Relaxed structures from a DFT study of F on O's site in amorphous In-Ga oxide (In:Ga = 2:1)

They can include metastable forms and reference structures, such as a clean host or a free molecule. Learned potentials proposed many of the starting structures, and made any amorphous part.

A periodic cell (FGa24In48O107, charge +1), relaxed in r2SCAN:
180
Lattice="13.2072 0 0 0 13.2072 0 0 0 13.2072" pbc="T T T"
In 2.75 8.227 0.003
O 12.973 0.864 0.079
Ga 12.56 7.659 0.113
Ga 1.614 0.428 0.216
In 5.439 5.659 0.341
O 4.793 7.675 0.29
O 12.936 3.837 0.396
O 0.667 8.967 0.356
O 9.781 11.464 0.368
In 1.638 5.115 0.507
O 3.788 4.246 0.64
Ga 11.355 4.726 0.816
O 10.006 1.239 1.012
O 6.434 9.945 0.987
In 11.315 12.865 0.962
In 7.864 11.488 1.191
Ga 3.506 11.212 1.302
In 7.163 2.864 1.442
O 11.96 6.404 1.448
O 1.787 12.041 1.439
O 2.24 6.873 1.532
O 5.333 1.805 1.722
O 6.75 4.865 1.742
In 0.193 10.577 1.671
O 1.859 1.422 1.877
O 8.644 7.441 1.862
O 3.485 9.457 1.876
In 13.162 2.656 2.253
In 3.44 2.926 2.26
In 5.481 8.777 2.321
O 1.487 4.109 2.398
O 11.188 3.851 2.477
O 11.949 11.657 2.551
O 7.319 12.901 2.672
O 8.781 10.549 2.882
O 12.01 1.143 2.977
In 10.07 1.933 3.05
Ga 9.179 8.833 2.964
O 4.001 12.13 2.959
Ga 2.39 0.038 3.107
Ga 11.397 6.69 3.134
O 8.198 2.797 3.203
In 7.669 6.102 3.204
O 5.689 6.951 3.224
In 2.36 8.212 3.249
O 0.585 9.22 3.156
O 10.953 8.458 3.316
In 5.588 0.55 3.432
O 3.568 1.347 3.894
O 3.708 4.084 3.989
O 6.076 9.873 4.019
In 1.387 5.18 4.199
O 9.923 5.92 4.181
O 12.661 6.132 4.335
In 8.194 11.926 4.329
O 1.099 12.761 4.319
In 12.091 12.732 4.363
O 9.83 0.036 4.484
O 8.273 8.094 4.528
In 4.786 5.738 4.645
O 2.842 6.671 4.601
O 0.038 3.429 4.689
In 12.439 9.208 4.677
O 3.165 9.564 4.716
In 4.593 11.102 4.869
O 6.014 2.045 4.999
In 11.354 4.378 4.966
O 6.939 5.173 5.066
O 10.086 2.739 5.196
O 6.268 12.586 5.178
In 7.905 3.031 5.273
O 11.642 10.931 5.378
Ga 9.653 7.272 5.494
Ga 6.944 9.232 5.51
In 4.006 2.707 5.579
O 0.756 8.302 5.87
O 8.299 10.471 5.994
O 11.116 8.187 6.114
O 3.638 12.537 6.127
In 1.722 0.142 6.168
O 12.193 0.484 6.312
Ga 2.367 9.098 6.259
O 2.125 2.182 6.411
Ga 0.722 3.325 6.41
O 1.219 5.139 6.433
F 6.25 7.644 6.356
Ga 6.217 0.763 6.504
In 10.072 0.752 6.468
O 4.344 4.733 6.547
O 5.545 10.192 6.734
O 8.009 1.283 6.837
Ga 7.344 5.551 6.916
O 11.545 5.336 6.969
O 8.774 6.707 6.987
In 12.856 7.001 7.034
In 10.542 10.278 6.995
O 8.157 3.913 7.157
O 4.942 1.982 7.396
In 2.824 6.062 7.359
O 3.536 8.051 7.414
O 2.06 10.468 7.454
O 9.625 12.053 7.744
O 12.777 2.986 7.781
In 7.535 11.333 7.865
In 3.986 11.534 7.9
O 5.985 12.738 7.996
O 1.112 13.072 8.107
O 12.407 10.155 8.162
In 5.451 8.628 8.338
In 12.54 1.023 8.395
O 10.391 1.39 8.522
O 6.348 5.664 8.452
O 1.29 7.186 8.516
In 4.991 3.943 8.551
Ga 11.86 4.38 8.559
O 10.026 8.982 8.593
Ga 0.499 11.377 8.582
In 8.573 2.585 8.72
In 9.931 6.749 8.686
O 7.307 9.419 8.666
O 11.917 7.236 9.005
O 3.519 5.325 9.147
In 2.335 8.918 9.225
In 5.152 1.035 9.344
O 10.182 4.594 9.34
O 4.15 10.021 9.362
O 6.499 2.704 9.483
Ga 11.715 9.164 9.594
O 3.506 12.777 9.583
O 12.284 12.528 9.706
In 10.093 12.693 9.822
O 1.48 10.651 9.945
O 12.94 4.776 9.988
O 3.724 2.537 10.073
O 8.241 11.704 10.053
In 8.687 9.429 10.205
O 5.413 7.584 10.254
O 0.239 1.663 10.438
In 0.413 6.714 10.418
O 8.859 7.16 10.411
In 2.266 1 10.479
In 6.995 6.134 10.46
Ga 3.959 6.405 10.554
O 8.594 1.591 10.672
O 10.63 10.341 10.726
O 8.032 4.377 10.85
O 12.976 8.72 10.905
O 2.557 7.512 11.028
O 5.615 13.182 11.02
Ga 9.839 4.45 11.221
In 4.076 11.325 11.168
Ga 7.198 2.754 11.34
O 6.016 10.509 11.331
Ga 7.042 12.069 11.388
Ga 12.675 0.168 11.467
O 4.835 5.115 11.534
In 13.142 3.423 11.556
O 10.793 0.229 11.697
O 1.273 12.667 11.739
O 10.927 3.079 11.781
In 0.772 10.415 11.837
Ga 3.765 3.382 11.921
O 1.974 4.066 11.895
O 5.593 2.677 12.294
O 8.422 9.229 12.258
Ga 9.737 1.683 12.381
In 6.304 8.788 12.418
O 2.822 10.146 12.403
O 3.016 1.432 12.508
O 0.28 6.332 12.465
O 7.091 6.726 12.533
Ga 10.676 10.258 12.577
O 10.194 5.485 12.747
O 8.239 2.737 12.948
In 9.114 7.322 12.943
In 5.251 0.73 13.02
O 12.366 11.173 12.959
O 7.24 12.9 12.998
O 10.934 8.483 13.106
O 4.258 12.164 13.195

A periodic cell (FGa24In48O107, charge +1), relaxed in HSE06:
180
Lattice="13.2072 0 0 0 13.2072 0 0 0 13.2072" pbc="T T T"
O 4.29 12.114 0.011
O 12.965 0.85 0.089
Ga 12.573 7.668 0.107
Ga 1.594 0.413 0.232
In 5.44 5.676 0.333
O 4.808 7.688 0.292
O 12.949 3.847 0.379
O 0.671 8.981 0.358
O 9.77 11.445 0.373
In 1.651 5.12 0.509
O 3.804 4.246 0.651
Ga 11.365 4.738 0.787
In 11.297 12.848 0.925
O 10.03 1.239 1.011
O 6.515 9.891 1.035
In 7.868 11.493 1.212
In 7.141 2.88 1.441
O 11.955 6.412 1.437
Ga 3.504 11.237 1.35
O 1.782 12.041 1.445
O 2.247 6.897 1.481
O 5.335 1.794 1.719
O 6.758 4.885 1.723
In 0.178 10.583 1.663
O 1.85 1.431 1.888
O 8.657 7.436 1.882
O 3.497 9.468 1.867
In 13.154 2.668 2.228
In 3.439 2.925 2.254
In 5.473 8.781 2.34
O 11.187 3.859 2.434
O 1.482 4.117 2.408
O 11.977 11.716 2.533
O 7.284 12.874 2.684
O 8.782 10.557 2.905
O 12.015 1.2 3.032
In 10.083 1.965 3.03
Ga 9.175 8.842 2.979
O 3.977 12.14 2.99
Ga 2.375 0.062 3.123
Ga 11.376 6.684 3.118
O 8.187 2.765 3.184
In 7.657 6.11 3.206
O 5.697 6.962 3.247
In 2.342 8.224 3.212
O 0.578 9.241 3.157
O 10.947 8.452 3.325
In 5.578 0.554 3.439
O 3.572 1.352 3.897
O 3.78 4.06 3.962
O 6.046 9.866 4.036
In 1.337 5.197 4.2
O 9.922 5.923 4.181
O 12.637 6.135 4.319
In 8.182 11.941 4.335
O 1.094 12.796 4.34
In 12.083 12.751 4.362
O 9.812 0.039 4.489
O 2.82 6.653 4.508
O 8.28 8.114 4.545
In 4.767 5.737 4.625
O 0.026 3.469 4.728
In 12.436 9.2 4.677
O 3.152 9.549 4.707
In 4.573 11.094 4.885
O 6.019 2.038 5.01
In 11.347 4.392 4.992
O 6.955 5.171 5.06
O 10.069 2.765 5.17
In 7.902 3.021 5.245
O 6.243 12.589 5.175
O 11.646 10.928 5.362
Ga 9.659 7.277 5.489
Ga 6.941 9.254 5.516
In 4.016 2.724 5.568
O 0.747 8.303 5.877
O 8.264 10.508 6.001
O 11.116 8.194 6.113
O 3.634 12.523 6.147
In 1.76 0.175 6.163
O 12.143 0.491 6.308
Ga 2.374 9.073 6.255
O 2.132 2.208 6.391
Ga 0.727 3.351 6.434
O 1.248 5.155 6.436
F 6.295 7.686 6.399
In 10.056 0.749 6.459
Ga 6.199 0.754 6.505
O 4.343 4.752 6.524
O 5.495 10.198 6.74
O 7.996 1.242 6.844
Ga 7.385 5.508 6.91
O 11.597 5.332 6.975
O 8.817 6.654 6.979
In 10.558 10.295 6.992
O 8.157 3.854 7.144
In 12.863 7.02 7.053
O 4.93 1.987 7.399
In 2.832 6.046 7.394
O 3.534 8.029 7.409
O 2.076 10.44 7.457
O 12.796 2.982 7.811
O 9.627 12.043 7.754
In 7.551 11.367 7.882
In 3.989 11.527 7.912
O 5.978 12.743 8.006
O 1.076 13.05 8.052
O 12.394 10.174 8.16
In 5.45 8.656 8.333
In 12.524 1.01 8.372
O 6.389 5.597 8.44
O 10.371 1.381 8.508
In 5.023 3.928 8.516
O 1.3 7.19 8.534
Ga 0.537 11.346 8.526
Ga 11.878 4.389 8.574
O 10.027 8.997 8.58
In 8.523 2.5 8.691
In 9.944 6.768 8.685
O 7.288 9.474 8.68
O 11.922 7.259 8.995
O 3.543 5.27 9.144
In 2.353 8.91 9.239
In 5.127 1.025 9.361
O 10.218 4.658 9.358
O 4.147 10.02 9.371
O 6.485 2.678 9.487
Ga 11.714 9.18 9.592
O 3.486 12.764 9.594
O 12.266 12.567 9.704
In 10.107 12.685 9.829
O 1.438 10.615 9.927
O 12.971 4.79 9.99
O 3.714 2.502 10.106
O 8.249 11.725 10.068
O 5.411 7.537 10.177
In 8.688 9.428 10.188
In 7.006 6.141 10.438
In 0.405 6.734 10.422
O 8.832 7.184 10.362
In 2.272 0.985 10.53
O 0.26 1.671 10.454
Ga 3.969 6.379 10.533
O 8.599 1.622 10.67
O 10.622 10.34 10.722
O 8.022 4.392 10.874
O 12.95 8.717 10.919
O 2.577 7.493 11.014
O 5.596 13.144 11.021
Ga 9.836 4.456 11.207
In 4.094 11.307 11.18
Ga 7.202 2.762 11.344
O 6.025 10.481 11.359
Ga 7.037 12.051 11.396
Ga 12.668 0.191 11.457
In 13.167 3.437 11.546
O 4.832 5.116 11.553
O 10.786 0.24 11.703
O 1.243 12.658 11.744
O 10.93 3.101 11.789
In 0.753 10.419 11.826
Ga 3.785 3.384 11.924
O 1.991 4.042 11.927
O 8.46 9.215 12.24
O 5.588 2.644 12.284
O 2.8 10.128 12.339
Ga 9.746 1.705 12.387
O 3.015 1.38 12.544
O 0.29 6.339 12.461
O 7.098 6.745 12.515
In 6.351 8.793 12.464
Ga 10.652 10.235 12.572
O 10.187 5.495 12.734
In 5.242 0.704 13.023
O 8.223 2.713 12.962
In 9.12 7.318 12.964
O 12.347 11.148 12.962
O 7.215 12.87 13.008
O 10.936 8.472 13.109
In 2.766 8.242 13.179

A periodic cell (FGa24In48O107, charge -1), relaxed in r2SCAN:
180
Lattice="13.2072 0 0 0 13.2072 0 0 0 13.2072" pbc="T T T"
O 3.7 12.485 0.045
Ga 1.927 0.233 0.108
In 2.637 8.138 0.137
O 13.146 0.813 0.206
O 4.697 7.632 0.228
O 12.912 3.873 0.371
O 0.565 8.93 0.394
In 1.661 5.126 0.537
In 5.497 5.623 0.525
O 9.65 11.468 0.455
O 3.819 4.265 0.685
Ga 11.373 4.799 0.896
O 6.284 9.889 0.926
O 10.255 1.439 1.032
In 11.272 12.859 0.965
Ga 3.356 11.08 1.191
In 7.725 11.405 1.331
In 7.261 2.616 1.428
O 11.935 6.502 1.447
O 7.121 4.666 1.484
O 1.659 11.887 1.529
O 2.079 1.286 1.728
O 5.33 1.76 1.668
O 2.086 6.825 1.655
In 0.062 10.524 1.729
In 0.132 2.342 1.802
O 8.612 7.49 1.955
O 3.403 9.372 1.999
In 5.415 8.571 2.196
In 3.499 2.905 2.283
O 1.497 3.921 2.35
O 11.102 4.035 2.552
O 11.847 11.686 2.578
O 5.721 6.571 2.678
O 7.43 13.079 2.664
O 3.967 12.059 2.861
O 12.188 1.248 3.046
In 10.263 2.079 3.077
In 7.761 5.855 3.095
Ga 11.347 6.801 3.126
Ga 9.13 8.886 3.067
O 8.56 10.581 3.102
Ga 2.381 13.184 3.091
O 8.301 2.767 3.179
In 5.524 0.477 3.338
O 10.927 8.579 3.324
O 0.516 9.283 3.27
In 2.223 8.233 3.452
O 3.551 1.306 3.854
O 5.901 9.699 3.892
O 3.869 4.045 3.988
In 1.242 5.099 4.097
O 9.874 6.03 4.179
O 12.602 6.221 4.34
O 10.101 0.155 4.439
In 8.298 12.304 4.434
O 1.142 12.712 4.355
In 12.199 12.763 4.356
O 2.649 6.526 4.493
In 4.798 5.793 4.561
O 8.258 8.211 4.67
In 4.429 11.06 4.702
O 13.197 3.488 4.774
In 12.381 9.243 4.797
O 5.976 1.951 4.894
In 11.34 4.474 4.939
O 7.015 5.1 5.015
O 3.208 9.383 5.042
O 6.121 12.4 5.011
O 10.111 2.826 5.213
In 7.852 2.937 5.206
Ga 7.11 9.554 5.306
O 11.639 11.016 5.449
In 4.003 2.638 5.58
Ga 9.587 7.285 5.586
Ga 4.586 8.184 5.583
O 0.669 8.421 6.009
O 8.333 10.766 6.026
O 3.633 12.577 6.014
O 8.054 0.809 6.181
O 11.021 8.257 6.183
In 1.573 0.019 6.327
Ga 6.17 0.598 6.327
O 12.418 0.452 6.427
In 10.21 0.95 6.408
O 2.107 2.091 6.366
Ga 0.766 3.308 6.428
O 5.594 9.644 6.433
O 1.206 5.135 6.485
O 4.333 4.526 6.676
F 6.427 7.228 6.878
O 11.54 5.348 6.98
Ga 7.314 5.465 6.964
O 8.889 6.458 7.037
In 12.897 6.937 7.009
O 8.013 3.708 7.132
In 10.653 10.39 7.127
O 5.007 1.771 7.308
O 3.789 7.776 7.26
In 2.847 5.913 7.438
In 2.067 9.104 7.43
O 1.735 11.16 7.357
In 3.926 11.694 7.813
O 12.909 3.047 7.879
O 6.001 12.582 7.882
In 7.716 11.432 7.999
O 9.738 12.136 7.981
O 10.437 1.73 8.308
O 1.381 7.299 8.413
In 5.484 8.552 8.444
O 12.448 10.277 8.36
O 1.235 0.198 8.497
In 12.506 1.143 8.518
In 5.002 3.88 8.627
Ga 11.928 4.434 8.554
O 6.503 5.388 8.663
In 9.969 6.792 8.737
O 10.008 9.026 8.652
O 7.259 9.532 8.711
O 3.911 9.926 8.845
Ga 0.538 11.566 8.838
In 8.746 2.908 8.924
O 11.962 7.327 8.995
In 5.238 0.972 9.244
O 3.577 5.373 9.264
O 6.628 2.582 9.431
O 10.246 4.635 9.393
Ga 11.702 9.188 9.665
O 3.691 12.724 9.682
O 12.25 12.654 9.799
O 3.807 2.54 9.917
O 13.059 4.951 9.895
O 1.544 10.564 10.031
In 10.022 12.698 10.062
In 8.651 9.388 10.24
O 8.152 11.648 10.225
In 2.262 1.055 10.29
In 0.61 6.9 10.379
O 5.454 7.614 10.372
O 8.822 7.082 10.451
O 8.905 1.433 10.554
O 0.218 1.806 10.569
In 6.966 5.917 10.637
Ga 3.955 6.442 10.691
O 10.562 10.4 10.792
In 3.563 10.859 10.784
O 8.117 4.119 10.906
O 6.117 0.44 11.005
O 12.819 8.703 11.083
O 5.591 10.547 11.221
Ga 7.145 2.298 11.269
Ga 9.868 4.523 11.296
O 2.527 7.36 11.334
Ga 6.783 11.965 11.421
In 0.006 3.672 11.502
Ga 12.763 0.306 11.567
O 4.936 5.142 11.589
O 1.263 12.651 11.678
O 10.974 3.139 11.758
O 10.903 0.195 11.905
Ga 3.817 3.421 11.923
O 2.051 4.184 11.894
In 0.693 10.373 11.895
O 8.223 9.24 12.24
O 2.997 1.566 12.274
O 5.576 2.703 12.292
In 6.124 8.773 12.302
Ga 9.869 1.726 12.373
O 0.143 6.264 12.389
O 7.064 6.71 12.61
O 2.785 10.132 12.611
Ga 10.591 10.298 12.641
O 10.148 5.516 12.834
In 5.095 0.746 12.943
O 8.118 2.14 12.868
In 9.011 7.362 13.028
O 12.287 11.143 13.027
O 10.802 8.512 13.126
O 6.766 12.556 13.143
Ga 12.458 7.66 13.177

A periodic cell (FGa24In48O107, charge -1), relaxed in HSE06:
180
Lattice="13.2072 0 0 0 13.2072 0 0 0 13.2072" pbc="T T T"
Ga 12.472 7.665 0.007
Ga 1.926 0.248 0.099
In 2.661 8.16 0.092
O 3.691 12.5 0.054
O 13.161 0.822 0.195
O 4.717 7.65 0.205
O 12.912 3.874 0.385
O 0.569 8.947 0.404
O 9.646 11.451 0.438
In 5.499 5.649 0.525
In 1.668 5.127 0.55
O 3.836 4.263 0.703
Ga 11.37 4.809 0.889
O 6.4 9.824 0.921
In 11.262 12.835 0.928
O 10.277 1.417 1.016
Ga 3.324 11.107 1.194
In 7.739 11.405 1.345
In 7.238 2.655 1.404
O 7.098 4.691 1.514
O 11.927 6.506 1.46
O 1.64 11.897 1.526
O 2.108 6.852 1.589
O 2.087 1.298 1.729
O 5.338 1.757 1.669
In 0.062 10.528 1.741
In 0.149 2.328 1.789
O 3.422 9.39 1.945
O 8.656 7.481 1.971
In 5.421 8.611 2.19
In 3.511 2.917 2.3
O 1.499 3.929 2.364
O 11.033 4.075 2.535
O 11.874 11.732 2.557
O 5.724 6.62 2.666
O 7.4 13.03 2.685
O 3.945 12.074 2.862
In 10.264 2.103 3.038
Ga 2.383 0.001 3.101
O 12.195 1.314 3.077
In 7.742 5.898 3.105
Ga 11.312 6.799 3.13
Ga 9.144 8.899 3.079
O 8.604 10.596 3.101
O 8.277 2.686 3.152
In 5.529 0.489 3.348
O 10.935 8.579 3.348
O 0.519 9.285 3.281
In 2.231 8.229 3.374
O 3.562 1.321 3.853
O 5.924 9.756 3.857
O 3.961 4.034 3.987
In 1.18 5.113 4.098
O 9.861 6.046 4.2
O 12.57 6.224 4.34
In 12.188 12.782 4.346
O 10.103 0.164 4.429
O 2.608 6.51 4.397
In 8.297 12.313 4.442
O 1.129 12.758 4.357
In 4.779 5.821 4.53
O 8.249 8.228 4.671
In 4.422 11.057 4.68
O 13.173 3.531 4.821
In 12.404 9.227 4.823
O 5.981 1.95 4.906
O 3.239 9.358 4.919
In 11.316 4.499 4.962
O 7.032 5.103 5.001
O 6.089 12.412 5.017
O 10.085 2.86 5.169
In 7.835 2.952 5.167
Ga 7.092 9.571 5.286
O 11.67 11.012 5.45
In 4.018 2.646 5.59
Ga 9.577 7.309 5.593
Ga 4.53 8.166 5.591
O 8.293 10.787 6.016
O 3.596 12.531 6.009
O 0.656 8.436 6.091
O 8.063 0.791 6.16
O 11.012 8.271 6.188
In 1.575 0.035 6.322
Ga 6.182 0.592 6.33
O 2.103 2.104 6.338
O 12.391 0.473 6.417
In 10.208 1.023 6.353
O 5.578 9.592 6.407
Ga 0.778 3.334 6.452
O 1.222 5.159 6.511
O 4.304 4.489 6.72
F 6.385 7.173 6.936
O 11.557 5.345 7.004
Ga 7.322 5.442 6.969
O 8.885 6.458 7.034
In 12.906 6.927 7.047
O 8.019 3.685 7.107
In 10.69 10.407 7.138
O 5.003 1.733 7.306
O 3.73 7.804 7.273
O 1.739 11.145 7.383
In 2.863 5.91 7.467
In 2.012 9.1 7.566
In 3.914 11.696 7.811
O 12.94 3.054 7.915
O 6.002 12.564 7.888
In 7.72 11.428 8
O 9.732 12.089 8.026
O 10.433 1.777 8.25
In 5.478 8.56 8.433
O 12.455 10.285 8.38
O 1.22 0.206 8.477
In 12.482 1.143 8.49
O 1.373 7.276 8.471
In 4.997 3.857 8.642
Ga 11.93 4.424 8.581
O 10.02 9.027 8.646
O 6.528 5.311 8.677
In 9.972 6.786 8.722
O 7.246 9.541 8.707
Ga 0.539 11.586 8.847
In 8.738 2.899 8.915
O 3.922 9.937 8.851
O 11.951 7.321 9.004
In 5.244 0.952 9.246
O 3.597 5.366 9.277
O 6.64 2.545 9.431
O 10.244 4.626 9.393
Ga 11.704 9.18 9.666
O 3.68 12.719 9.675
O 12.244 12.679 9.782
O 3.816 2.514 9.902
O 13.031 4.95 9.944
O 1.54 10.567 10.032
In 10.023 12.64 10.092
In 8.653 9.368 10.21
O 8.145 11.625 10.247
In 2.265 1.06 10.283
O 5.468 7.596 10.347
In 0.6 6.889 10.419
O 8.802 7.071 10.396
O 8.927 1.418 10.551
O 0.233 1.812 10.568
In 6.981 5.905 10.625
Ga 3.974 6.436 10.697
O 10.563 10.392 10.791
In 3.562 10.862 10.777
O 8.122 4.101 10.904
O 6.111 0.417 11.01
O 12.83 8.707 11.075
Ga 7.156 2.277 11.266
Ga 9.871 4.51 11.289
O 2.539 7.346 11.328
O 5.575 10.531 11.252
Ga 6.774 11.944 11.433
In 0.019 3.655 11.522
Ga 12.771 0.32 11.553
O 4.937 5.139 11.613
O 1.258 12.658 11.668
O 10.977 3.137 11.771
O 10.917 0.186 11.899
O 2.053 4.171 11.929
In 0.686 10.375 11.894
Ga 3.824 3.418 11.963
O 8.25 9.194 12.198
O 3 1.565 12.263
O 5.58 2.679 12.289
In 6.158 8.757 12.294
Ga 9.873 1.719 12.363
O 0.155 6.278 12.419
O 7.082 6.692 12.596
O 2.763 10.151 12.585
Ga 10.59 10.273 12.635
O 10.152 5.519 12.816
O 8.121 2.133 12.871
In 5.106 0.733 12.951
In 9.017 7.352 13.044
O 12.283 11.125 13.028
O 10.81 8.496 13.121
O 6.749 12.528 13.154

A periodic cell (Ga24In48O108), relaxed in r2SCAN:
180
Lattice="13.2072 0 0 0 13.2072 0 0 0 13.2072" pbc="T T T"
Ga 12.426 7.596 0.022
Ga 1.843 0.218 0.109
O 13.092 0.786 0.179
In 2.636 8.115 0.213
O 4.676 7.602 0.332
O 9.677 11.449 0.322
O 12.763 3.799 0.434
In 5.379 5.638 0.368
O 0.532 8.834 0.522
In 1.575 5.095 0.556
O 3.769 4.24 0.651
In 11.264 12.777 0.874
O 10.209 1.322 1.004
Ga 11.241 4.766 0.977
O 6.136 9.941 1.046
Ga 3.387 11.117 1.217
In 7.767 11.284 1.2
In 7.141 2.858 1.359
O 11.976 6.405 1.489
O 1.696 11.93 1.467
O 5.342 1.76 1.667
O 6.766 4.84 1.727
O 2.035 1.26 1.757
O 2.181 6.73 1.781
In 0.119 10.503 1.791
In 0.048 2.295 1.853
O 8.815 7.424 1.851
O 3.301 9.398 1.873
In 3.451 2.863 2.226
O 1.464 3.886 2.327
O 11.929 11.769 2.548
O 10.876 3.899 2.565
In 5.254 8.887 2.561
O 7.354 12.766 2.664
O 8.873 10.429 2.834
Ga 9.544 8.784 2.898
O 4.026 12.068 2.894
In 10.035 1.891 3.041
In 7.637 6.228 3.068
O 5.675 6.955 3.142
Ga 2.444 13.184 3.135
O 12.055 1.349 3.195
O 8.07 2.547 3.178
Ga 11.945 6.943 3.201
O 11.351 8.682 3.255
In 5.722 0.612 3.398
In 2.183 8.098 3.518
O 0.892 9.683 3.501
O 3.646 1.336 3.832
O 3.64 4.095 3.982
In 1.612 5.102 4.107
O 0.331 6.804 4.074
O 6.36 9.978 4.084
O 10.595 6.101 4.251
In 8.242 11.808 4.299
O 8.631 7.979 4.444
O 3.809 9.25 4.423
O 1.121 12.85 4.358
In 12.141 12.803 4.374
O 9.841 0.003 4.506
In 4.921 5.643 4.624
O 0.064 3.687 4.708
In 11.311 4.23 4.798
In 4.699 11.254 4.814
O 7.062 5.215 4.932
O 3.084 6.661 4.889
O 5.982 2.09 4.996
In 12.724 9.405 4.972
O 10.001 2.713 5.211
In 7.854 3.083 5.244
O 6.365 12.634 5.184
Ga 7.316 9.004 5.342
O 11.633 11.046 5.447
In 3.944 2.618 5.584
Ga 9.956 7.209 5.576
Ga 4.528 8.558 5.933
O 6.187 7.676 6.047
O 3.663 12.716 6.03
O 8.35 10.409 6.059
O 11.268 8.315 6.183
In 1.596 0.052 6.336
O 2.033 2.18 6.345
O 0.916 8.563 6.301
O 12.287 0.476 6.415
Ga 0.72 3.426 6.418
Ga 6.236 0.797 6.504
In 10.073 0.765 6.46
O 1.239 5.219 6.48
O 4.425 4.65 6.554
O 5.1 10.218 6.704
O 8.002 1.37 6.843
O 11.528 5.471 6.885
Ga 7.286 5.761 6.866
O 8.816 6.806 6.948
O 8.035 4.059 7.102
In 12.973 7.015 7.071
In 10.591 10.351 7.083
In 2.888 6.085 7.312
O 4.929 1.938 7.382
O 1.712 11.254 7.371
O 3.744 7.979 7.476
O 12.689 3.134 7.716
In 3.911 11.693 7.824
O 9.591 12.136 7.8
In 7.573 11.361 7.892
O 5.991 12.71 7.969
In 1.867 9.253 8.136
O 12.399 10.255 8.323
O 10.37 1.534 8.435
O 1.181 0.31 8.466
In 12.488 1.241 8.47
Ga 11.83 4.557 8.505
O 6.365 5.808 8.487
In 5.01 4.015 8.56
O 1.376 7.241 8.586
O 9.943 9.039 8.619
In 8.565 2.754 8.651
In 9.882 6.842 8.727
O 7.184 9.48 8.702
In 5.307 8.753 8.764
Ga 0.399 11.676 8.797
O 11.903 7.309 9.006
O 3.554 5.424 9.149
O 3.745 10.047 9.159
In 5.151 1.079 9.304
O 10.144 4.698 9.324
O 6.519 2.764 9.423
Ga 11.675 9.158 9.659
O 12.176 12.684 9.711
O 3.617 12.81 9.678
O 12.973 4.888 9.896
O 1.354 10.549 9.929
In 9.907 12.972 9.854
O 3.732 2.621 9.986
O 8.177 11.688 10.121
In 2.196 1.117 10.304
In 8.622 9.465 10.256
O 8.716 1.571 10.522
In 0.536 6.784 10.465
O 8.781 7.174 10.47
O 5.328 7.628 10.519
O 0.154 1.817 10.551
In 6.91 6.052 10.558
Ga 3.846 6.397 10.674
O 10.57 10.258 10.793
O 7.996 4.287 10.909
O 6.053 0.45 10.996
In 3.599 11.145 11.021
O 12.797 8.616 11.111
Ga 9.79 4.503 11.226
O 5.643 10.56 11.232
Ga 7.147 2.533 11.272
Ga 6.826 12.012 11.351
Ga 12.701 0.284 11.496
O 4.861 5.09 11.506
O 2.444 7.22 11.452
In 13.079 3.648 11.554
O 1.235 12.654 11.63
O 10.904 3.119 11.666
O 10.823 0.24 11.774
Ga 3.749 3.378 11.907
O 1.942 4.101 11.932
In 0.675 10.275 11.864
O 3.006 1.508 12.33
O 5.588 2.727 12.345
O 8.143 9.261 12.277
Ga 9.834 1.744 12.39
O 0.08 6.17 12.449
In 6.058 8.796 12.449
O 2.675 10.062 12.523
O 7.018 6.696 12.599
Ga 10.65 10.231 12.615
O 10.118 5.473 12.806
O 8.176 2.431 12.885
In 8.997 7.33 12.909
In 5.148 0.714 12.951
O 12.327 11.088 13.019
O 3.781 12.346 13.09
O 6.897 12.594 13.077
O 10.788 8.466 13.179
